Relaxed structures from a DFT study of these cases:
- bis(ethylcyclopentadienyl)ruthenium adsorbed on a full inhibitor layer of ethanol (bound by EtOH → C2H5O* + ½ H2; 5.9 per nm²) on bare Mo(110)
- the reaction Ru(EtCp)2 → C14H17Ru* + H* (by C-H scission; Ru(EtCp)2 = bis(ethylcyclopentadienyl)ruthenium) at a full inhibitor layer of ethanol (bound by EtOH → C2H5O* + ½ H2; 5.9 per nm²) on bare Mo(110)
- the reaction [C2H5O]* + Ru(EtCp)2 → EtCp* + [C2H5O]Ru(EtCp) (Ru(EtCp)2 = bis(ethylcyclopentadienyl)ruthenium) at a full inhibitor layer of ethanol (bound by EtOH → C2H5O* + ½ H2; 5.9 per nm²) on bare Mo(110)
- bis(ethylcyclopentadienyl)ruthenium adsorbed on a full inhibitor layer of ethanol (bound by EtOH → C2H5O* + ½ H2; 5.9 per nm²), less one molecule per cell, on bare Mo(110)
- the reaction Ru(EtCp)2 → C14H17Ru* + H* (by C-H scission; Ru(EtCp)2 = bis(ethylcyclopentadienyl)ruthenium) at a full inhibitor layer of ethanol (bound by EtOH → C2H5O* + ½ H2; 5.9 per nm²), less one molecule per cell, on bare Mo(110)
- the reaction Ru(EtCp)2 → Ru(EtCp)* + EtCp* (Ru(EtCp)2 = bis(ethylcyclopentadienyl)ruthenium) at a full inhibitor layer of ethanol (bound by EtOH → C2H5O* + ½ H2; 5.9 per nm²), less one molecule per cell, on bare Mo(110)
- the reaction [C2H5O]* + Ru(EtCp)2 → EtCp* + [C2H5O]Ru(EtCp) (Ru(EtCp)2 = bis(ethylcyclopentadienyl)ruthenium) at a full inhibitor layer of ethanol (bound by EtOH → C2H5O* + ½ H2; 5.9 per nm²), less one molecule per cell, on bare Mo(110)

They can include metastable forms and reference structures, such as a clean host or a free molecule. Learned potentials proposed many of the starting structures, and made any amorphous part.

A slab (C16H40Mo88O8), relaxed in r2SCAN+rVV10 with the first 44 atoms held:
152
Lattice="12.9631 0 0 -6.1003 11.8623 0 0 0 25" pbc="T T F"
Mo 6.482 0 6
Mo 9.15 0.539 6
Mo 11.819 1.078 6
Mo 1.525 1.618 6
Mo 4.194 2.157 6
Mo 6.863 2.696 6
Mo 9.532 3.235 6
Mo -0.762 3.774 6
Mo 1.906 4.314 6
Mo 4.575 4.853 6
Mo 7.244 5.392 6
Mo -3.05 5.931 6
Mo -0.381 6.47 6
Mo 2.288 7.01 6
Mo 4.957 7.549 6
Mo 7.625 8.088 6
Mo -2.669 8.627 6
Mo 0 9.166 6
Mo 2.669 9.706 6
Mo 5.338 10.245 6
Mo -4.957 10.784 6
Mo -2.288 11.323 6
Mo 0 0 8.223
Mo 2.669 0.539 8.223
Mo 5.338 1.078 8.223
Mo 8.007 1.618 8.223
Mo 10.676 2.157 8.223
Mo 0.381 2.696 8.223
Mo 3.05 3.235 8.223
Mo 5.719 3.774 8.223
Mo 8.388 4.314 8.223
Mo -1.906 4.853 8.223
Mo 0.763 5.392 8.223
Mo 3.431 5.931 8.223
Mo 6.1 6.47 8.223
Mo 8.769 7.01 8.223
Mo -1.525 7.549 8.223
Mo 1.144 8.088 8.223
Mo 3.813 8.627 8.223
Mo 6.482 9.166 8.223
Mo -3.813 9.706 8.223
Mo -1.144 10.245 8.223
Mo 1.525 10.784 8.223
Mo 4.194 11.323 8.223
Mo 9.142 0.531 10.43
Mo 1.54 1.602 10.431
Mo 4.188 2.174 10.444
Mo 9.539 3.213 10.422
Mo -2.693 8.623 10.429
Mo 2.68 9.703 10.437
Mo 6.486 0 10.465
Mo 11.819 1.06 10.459
Mo 6.856 2.697 10.454
Mo -0.749 3.776 10.461
Mo 1.903 4.314 10.458
Mo 4.569 4.884 10.465
Mo 7.268 5.411 10.479
Mo 9.903 5.921 10.456
Mo -0.393 6.462 10.479
Mo 2.266 6.998 10.467
Mo 4.95 7.536 10.471
Mo 7.615 8.053 10.502
Mo -0.005 9.165 10.472
Mo 5.335 10.233 10.461
Mo -4.98 10.764 10.458
Mo -2.264 11.343 10.47
Mo 5.74 3.694 12.521
Mo 3.749 8.582 12.545
Mo 0.028 0.1 12.617
Mo 2.575 0.49 12.582
Mo 8.032 1.716 12.569
Mo 10.588 2.123 12.56
Mo 0.303 2.692 12.605
Mo 3.112 3.218 12.625
Mo -1.943 4.744 12.595
Mo -1.558 7.499 12.622
Mo 1.173 8.123 12.564
Mo -3.751 9.759 12.577
Mo -1.208 10.19 12.594
Mo 1.528 10.85 12.615
Mo 4.127 11.275 12.601
Mo 8.382 4.347 12.652
Mo 0.8 5.418 12.72
Mo 3.406 5.809 12.683
Mo 8.837 7.069 12.709
Mo 6.433 9.108 12.708
Mo 5.362 1.128 12.755
Mo 6.017 6.52 12.794
O 5.766 10.83 14.033
O 3.563 1.573 14.106
O -0.31 4.207 14.09
O 7.739 5.815 14.089
O 0.025 7.11 14.065
O -0.065 11.329 14.067
O 8.205 8.753 14.162
O 4.552 6.396 14.38
H -4.507 10.407 15.34
C -0.091 7.491 15.441
C -4.338 9.325 15.416
C 5.517 10.991 15.438
H 8.232 0.212 15.512
C 3.181 1.281 15.456
H 2.097 1.436 15.528
H -0.296 1.922 15.543
C -0.168 4.066 15.508
H 9.804 4.708 15.506
H 5.189 4.767 15.486
H 3.463 5.088 15.513
C 7.818 5.524 15.495
C 4.446 5.575 15.539
H -0.499 8.508 15.457
H -3.253 9.173 15.497
H 3.547 10.122 15.48
C 0.133 11.266 15.487
H 11.224 0.139 15.586
H 3.371 0.214 15.628
H 6.969 1.43 15.643
H 7.351 4.543 15.645
H 1.965 8.07 15.64
H 4.854 8.95 15.634
H 11.108 2.739 15.717
H 0.907 4.083 15.734
H 0.478 10.255 15.723
H -3.219 6.452 15.772
H -0.833 6.838 15.912
C 4.532 9.953 15.926
C 7.252 0.42 15.953
C -0.797 2.782 15.996
H -0.639 4.928 15.986
C 9.242 5.508 15.995
H 7.223 6.275 16.012
H 6.473 10.916 15.966
H -0.836 11.422 15.973
H 1.636 6.401 16.112
C 1.241 7.418 16.141
H 4.999 2.078 16.299
H 3.622 3.185 16.352
H 6.837 8.694 16.444
C 3.92 2.142 16.452
C 7.909 8.763 16.626
C 4.583 6.373 16.819
H 5.546 6.881 16.88
H 3.8 7.128 16.89
H 8.283 7.782 16.907
H 7.336 0.39 17.043
H 4.443 9.993 17.016
H -0.716 2.715 17.084
H 9.249 5.34 17.077
H 1.141 7.73 17.185
H 3.691 1.812 17.469
H 8.064 9.434 17.475
H 4.496 5.704 17.68

A slab (C30H58Mo88O8Ru, net moment 0.5 μB), relaxed in r2SCAN+rVV10 with the first 44 atoms held:
185
Lattice="12.9631 0 0 -6.1003 11.8623 0 0 0 30" pbc="T T F"
Mo 6.482 0 6
Mo 9.15 0.539 6
Mo 11.819 1.078 6
Mo 1.525 1.618 6
Mo 4.194 2.157 6
Mo 6.863 2.696 6
Mo 9.532 3.235 6
Mo -0.762 3.774 6
Mo 1.906 4.314 6
Mo 4.575 4.853 6
Mo 7.244 5.392 6
Mo -3.05 5.931 6
Mo -0.381 6.47 6
Mo 2.288 7.01 6
Mo 4.957 7.549 6
Mo 7.625 8.088 6
Mo -2.669 8.627 6
Mo 0 9.166 6
Mo 2.669 9.706 6
Mo 5.338 10.245 6
Mo -4.957 10.784 6
Mo -2.288 11.323 6
Mo 0 0 8.223
Mo 2.669 0.539 8.223
Mo 5.338 1.078 8.223
Mo 8.007 1.618 8.223
Mo 10.676 2.157 8.223
Mo 0.381 2.696 8.223
Mo 3.05 3.235 8.223
Mo 5.719 3.774 8.223
Mo 8.388 4.314 8.223
Mo -1.906 4.853 8.223
Mo 0.763 5.392 8.223
Mo 3.431 5.931 8.223
Mo 6.1 6.47 8.223
Mo 8.769 7.01 8.223
Mo -1.525 7.549 8.223
Mo 1.144 8.088 8.223
Mo 3.813 8.627 8.223
Mo 6.482 9.166 8.223
Mo -3.813 9.706 8.223
Mo -1.144 10.245 8.223
Mo 1.525 10.784 8.223
Mo 4.194 11.323 8.223
Mo 9.147 0.545 10.429
Mo 11.84 1.06 10.446
Mo -2.679 8.632 10.396
Mo 2.666 9.709 10.448
Mo 6.49 0.004 10.466
Mo 1.533 1.604 10.45
Mo 4.198 2.166 10.453
Mo 6.865 2.709 10.473
Mo 9.533 3.215 10.476
Mo -0.739 3.774 10.488
Mo 1.909 4.309 10.455
Mo 4.577 4.884 10.461
Mo 7.245 5.419 10.453
Mo 9.907 5.918 10.488
Mo -0.383 6.474 10.462
Mo 2.267 6.998 10.472
Mo 4.936 7.552 10.47
Mo 7.621 8.069 10.463
Mo -0.003 9.161 10.47
Mo 5.327 10.241 10.459
Mo -4.978 10.759 10.456
Mo -2.276 11.331 10.471
Mo 5.772 3.691 12.531
Mo 3.721 8.596 12.546
Mo 0.005 0.098 12.6
Mo 2.569 0.463 12.583
Mo 10.681 2.155 12.645
Mo 3.157 3.193 12.572
Mo -1.976 4.786 12.624
Mo 8.843 7.069 12.55
Mo -1.516 7.495 12.613
Mo 1.185 8.097 12.582
Mo -3.78 9.759 12.627
Mo -1.226 10.158 12.568
Mo 1.5 10.879 12.608
Mo 4.09 11.34 12.571
Mo 8.038 1.686 12.665
Mo 0.339 2.72 12.665
Mo 0.8 5.366 12.721
Mo 3.472 5.819 12.663
Mo 6.516 9.111 12.693
Mo 5.395 1.095 12.754
Mo 8.371 4.355 12.796
Mo 6.06 6.534 12.755
O 5.674 10.719 13.936
O 3.609 1.535 14.047
O 7.768 6.073 14.069
O 0.076 7.002 14.063
O -0.156 11.228 14.059
O 8.024 9.149 14.302
O 0.546 4.04 14.382
O 4.736 6.195 14.377
Ru 9.533 3.121 14.566
H 2.432 3.432 14.948
H 3.61 9.146 14.884
H -5.095 10.981 15.249
C 1.621 4.072 15.324
H 4.183 4.432 15.264
H 5.907 4.733 15.276
H 2.035 5.087 15.349
H -3.354 7.754 15.26
C 5.084 10.679 15.253
H 4.311 11.452 15.268
C 3.386 1.212 15.444
C 4.926 5.217 15.404
H -2.858 6.056 15.381
H 5.2 8.514 15.385
H 3.425 0.124 15.521
C 7.982 6.349 15.472
C 0.013 7.067 15.499
C 4.487 9.324 15.537
H -0.285 9.774 15.493
C -4.697 9.975 15.451
H -3.608 10.094 15.542
C -0.148 10.857 15.453
H 11.842 1.558 15.633
H 1.989 10.763 15.634
H 2.366 1.509 15.699
C 9.398 6.802 15.746
H 7.265 7.121 15.746
H 1.463 8.636 15.747
H 5.397 1.804 15.826
H 2.152 7.023 15.758
H -0.842 7.698 15.766
H 7.389 0.495 15.902
H -0.194 6.056 15.859
C 11.023 2.142 16.028
H -1.123 4.208 15.985
H 7.756 5.428 16.013
H 5.843 10.958 15.987
H -0.998 11.32 15.952
C 1.293 7.612 16.082
C 1.143 11.293 16.085
C 11.025 3.552 16.22
C 4.421 1.867 16.317
C 9.748 1.662 16.431
H 9.427 0.637 16.452
H 4.204 2.918 16.493
H 4.114 9.277 16.566
H 0.697 2.691 16.703
C 1.238 3.637 16.719
H 6.698 9.089 16.679
C 9.776 3.91 16.789
C 4.792 5.815 16.788
H -3.416 6.924 16.823
C 7.728 9.428 16.761
C 8.976 2.755 16.916
H 3.806 6.262 16.924
H 5.543 6.586 16.972
H 6.957 2.066 17.142
H 9.495 4.885 17.141
H 8.329 8.606 17.14
H 0.612 4.375 17.223
H 1.244 7.603 17.174
H 1.13 11.111 17.163
H 4.465 1.37 17.29
H 2.138 3.496 17.323
H 4.915 5.033 17.542
H -5.204 10.225 17.503
H 0.481 0.679 17.647
C 7.683 2.689 17.661
H 7.247 3.692 17.717
H -3.231 10.634 18.591
C 0.618 0.682 18.743
H 8.319 1.13 19.03
H 11.639 1.599 19.048
H 0.007 2.75 19.026
C -3.045 11.638 18.95
C 2.069 0.812 19.079
C 7.895 2.135 19.073
H -5.834 11.557 19.07
C -0.285 1.75 19.349
C 4.258 0.259 19.437
H -0.912 11.573 19.515
C 2.71 1.94 19.64
H 6.949 2.081 19.613
H 8.587 2.761 19.639
C 4.045 1.613 19.869
H 2.235 2.876 19.898
H 4.783 2.254 20.331
H -0.23 1.725 20.439
